Relaxed structures: Fm-3m Au(110) on Im-3m Cr(110)

1 cell of Au(110) on 1 of Cr(110), with [1-10] along [001]; the film is strained by +1.5% and +1.5% in the plane and −1.8% along its normal. The learned potential PET-MAD placed the film on the substrate, for up to three pairs of terminations. DFT then relaxed up to 6 Å on each side of the interface, with the rest of the substrate held and the rest of the film rigid, and the same atoms of each slab alone.

The interface (Au8Cr12), relaxed in r2SCAN+rVV10:
20
Lattice="2.9508 0 0 0 4.173 0 0 0 35.84" pbc="T T F"
Cr 1.475 0 6.746
Cr 0 2.087 6.746
Cr 0 0 8.833
Cr 1.475 2.087 8.833
Cr 1.475 0 10.919
Cr 0 2.087 10.919
Cr 0 0 13.008
Cr 1.475 2.087 12.998
Cr 1.475 0.001 15.095
Cr 2.95 2.087 15.077
Cr 1.475 2.087 17.07
Cr 2.95 0.002 17.282
Au 2.949 2.096 19.264
Au 1.471 0.011 20.596
Au 2.939 2.102 22.087
Au 1.464 0.018 23.482
Au 2.941 2.106 24.941
Au 1.467 0.018 26.312
Au 2.942 2.102 27.901
Au 1.468 0.015 29.094

The slab of Im-3m Cr(110) alone (Cr12), relaxed in r2SCAN+rVV10:
12
Lattice="2.9508 0 0 0 4.173 0 0 0 24" pbc="T T F"
Cr 1.475 0 6.784
Cr 0 2.087 6.784
Cr 0 0 8.87
Cr 1.475 2.087 8.87
Cr 1.475 0 10.957
Cr 0 2.087 10.957
Cr 0 0 13.043
Cr 1.475 2.087 13.043
Cr 1.475 0 15.13
Cr 0 2.087 15.13
Cr 0 0 17.216
Cr 1.475 2.087 17.216

The strained slab of Fm-3m Au(110) alone (Au8), relaxed in r2SCAN+rVV10:
8
Lattice="2.9508 0 0 0 4.173 0 0 0 23.04" pbc="T T F"
Au 2.95 2.11 6.639
Au 1.474 0.023 7.835
Au 2.948 2.11 9.405
Au 1.472 0.023 10.766
Au 2.946 2.11 12.254
Au 1.472 0.022 13.626
Au 2.947 2.106 15.215
Au 1.472 0.019 16.408
